Relaxed crystal structures

Hf2Nb3H3 (P4/nmm), relaxed in r2SCAN:
{"group": "P4/nmm", "origin": 2, "cell": {"a": 3.3, "c": 19.246}, "sites": [["Hf", "2c", 0.25, 0.25, 0.0623], ["Hf", "2c", 0.25, 0.25, 0.8079], ["Nb", "2c", 0.25, 0.25, 0.2878], ["Nb", "2c", 0.25, 0.25, 0.6298], ["Nb", "2c", 0.25, 0.25, 0.4563], ["H", "2a", 0.75, 0.25, 0], ["H", "4f", 0.75, 0.25, 0.1225]]}

Hf4Nb5H7 (I4mm), relaxed in r2SCAN:
{"group": "I4mm", "cell": {"a": 3.333, "c": 34.605}, "sites": [["Hf", "2a", 0, 0, 0.8949], ["Hf", "2a", 0, 0, 0.465], ["Hf", "2a", 0, 0, 0.0331], ["Hf", "2a", 0, 0, 0.6051], ["Nb", "2a", 0, 0, 0.1568], ["Nb", "2a", 0, 0, 0.7016], ["Nb", "2a", 0, 0, 0.2499], ["Nb", "2a", 0, 0, 0.7979], ["Nb", "2a", 0, 0, 0.3425], ["H", "2a", 0, 0, 0.5266], ["H", "4b", 0, 0.5, 0.9319], ["H", "4b", 0, 0.5, 0.9964], ["H", "4b", 0, 0.5, 0.067]]}

Hf5H3 (R-3m), relaxed in r2SCAN:
{"group": "R-3m", "cell": {"a": 3.223, "c": 78.722}, "sites": [["Hf", "6c", 0, 0, 0.3152], ["Hf", "6c", 0, 0, 0.0551], ["Hf", "6c", 0, 0, 0.2466], ["Hf", "6c", 0, 0, 0.119], ["Hf", "6c", 0, 0, 0.1826], ["H", "6c", 0, 0, 0.3418], ["H", "6c", 0, 0, 0.2896], ["H", "6c", 0, 0, 0.0278]]}

Hf5H3 (R-3m), relaxed in PBEsol:
{"group": "R-3m", "cell": {"a": 3.189, "c": 78.331}, "sites": [["Hf", "6c", 0, 0, 0.3151], ["Hf", "6c", 0, 0, 0.0555], ["Hf", "6c", 0, 0, 0.2462], ["Hf", "6c", 0, 0, 0.1191], ["Hf", "6c", 0, 0, 0.1825], ["H", "6c", 0, 0, 0.3416], ["H", "6c", 0, 0, 0.2894], ["H", "6c", 0, 0, 0.0283]]}

HfH (R3m), relaxed in r2SCAN:
{"group": "R3m", "cell": {"a": 3.24, "c": 64.508}, "sites": [["Hf", "3a", 0, 0, 0], ["Hf", "3a", 0, 0, 0.7108], ["Hf", "3a", 0, 0, 0.4225], ["Hf", "3a", 0, 0, 0.7944], ["Hf", "3a", 0, 0, 0.5], ["Hf", "3a", 0, 0, 0.873], ["Hf", "3a", 0, 0, 0.5778], ["Hf", "3a", 0, 0, 0.2893], ["H", "3a", 0, 0, 0.0322], ["H", "3a", 0, 0, 0.9679], ["H", "3a", 0, 0, 0.6782], ["H", "3a", 0, 0, 0.3217], ["H", "3a", 0, 0, 0.7419], ["H", "3a", 0, 0, 0.2583], ["H", "3a", 0, 0, 0.389], ["H", "3a", 0, 0, 0.6113]]}

Hf4H3 (R-3m), relaxed in r2SCAN:
{"group": "R-3m", "cell": {"a": 3.241, "c": 63.372}, "sites": [["Hf", "6c", 0, 0, 0.3557], ["Hf", "6c", 0, 0, 0.068], ["Hf", "6c", 0, 0, 0.2267], ["Hf", "6c", 0, 0, 0.1473], ["H", "6c", 0, 0, 0.3229], ["H", "6c", 0, 0, 0.3872], ["H", "6c", 0, 0, 0.034]]}
